Relaxed structures: Fm-3m AcH2(111) on Fm-3m Th(111)

3 cells of AcH2(111) on 4 of Th(111), with [11-2] along [10-1]; the film is strained by −1.7% and −1.7% in the plane and +1.3% along its normal. The learned potential PET-MAD placed the film on the substrate, for up to three pairs of terminations. DFT then relaxed up to 6 Å on each side of the interface, with the rest of the substrate held and the rest of the film rigid, and the same atoms of each slab alone.

The interface (12 Ac, 24 H and 16 Th atoms), relaxed in r2SCAN+rVV10:
52
Lattice="7.102 0 0 -3.551 6.1505 0 0 0 35.84" pbc="T T F"
Th 0 0.036 6.616
Th 3.551 0.036 6.616
Th -1.775 3.111 6.616
Th 1.776 3.111 6.616
Th 1.775 1.033 9.367
Th 5.326 1.033 9.367
Th 0 4.108 9.367
Th 3.551 4.108 9.367
Th 0.013 2.051 12.235
Th 3.627 2.079 12.213
Th 1.773 5.071 12.223
Th -1.807 5.178 12.24
Th 3.548 0.012 14.979
Th 1.923 2.83 15.138
Th 6.828 0.025 15.169
Th -1.588 3.312 15.166
H 2.384 2.105 17.489
H -1.18 3.994 17.515
H 2.522 6.121 17.527
Ac 4.78 1.981 18.412
Ac 1.214 4.107 18.405
Ac -2.265 6.132 18.412
H 0.06 2.024 19.316
H 3.612 4.074 19.297
H 0.062 6.119 19.346
H 4.799 2.013 20.959
H 1.244 4.078 20.953
H -2.294 6.12 20.956
Ac 0.07 2.023 21.842
Ac 3.618 4.073 21.836
Ac 0.066 6.122 21.87
H 2.433 2.02 22.742
H -1.118 4.07 22.742
H 2.433 6.12 22.742
H 0.071 2.021 24.413
H 3.622 4.071 24.413
H 0.071 6.121 24.413
Ac 2.44 2.023 25.265
Ac -1.111 4.074 25.265
Ac 2.44 6.124 25.265
H 4.803 2.024 26.162
H 1.252 4.074 26.162
H -2.299 6.125 26.162
H 2.434 2.03 27.801
H -1.117 4.08 27.801
H 2.434 6.13 27.801
Ac 4.806 2.03 28.639
Ac 1.255 4.08 28.639
Ac -2.296 6.13 28.639
H 0.069 2.03 29.422
H 3.62 4.08 29.422
H 0.069 6.131 29.422

The strained slab of Fm-3m AcH2(111) alone (12 Ac and 24 H atoms), relaxed in r2SCAN+rVV10:
36
Lattice="7.102 0 0 -3.551 6.1505 0 0 0 25.6" pbc="T T F"
H 2.432 2.031 6.754
H -1.119 4.082 6.754
H 2.432 6.132 6.754
Ac 4.8 2.033 7.737
Ac 1.249 4.083 7.737
Ac -2.302 6.133 7.737
H 0.065 2.032 8.525
H 3.616 4.082 8.525
H 0.065 6.132 8.525
H 4.798 2.029 10.173
H 1.247 4.079 10.173
H -2.304 6.129 10.173
Ac 0.063 2.029 11.075
Ac 3.614 4.079 11.075
Ac 0.063 6.129 11.075
H 2.43 2.029 11.965
H -1.121 4.079 11.965
H 2.43 6.129 11.965
H 0.068 2.03 13.635
H 3.619 4.08 13.635
H 0.068 6.13 13.635
Ac 2.437 2.032 14.488
Ac -1.114 4.083 14.488
Ac 2.437 6.133 14.488
H 4.8 2.033 15.385
H 1.249 4.083 15.385
H -2.302 6.133 15.385
H 2.431 2.039 17.023
H -1.119 4.089 17.023
H 2.432 6.139 17.023
Ac 4.803 2.039 17.861
Ac 1.252 4.089 17.861
Ac -2.299 6.139 17.861
H 0.066 2.039 18.644
H 3.618 4.089 18.644
H 0.066 6.139 18.644
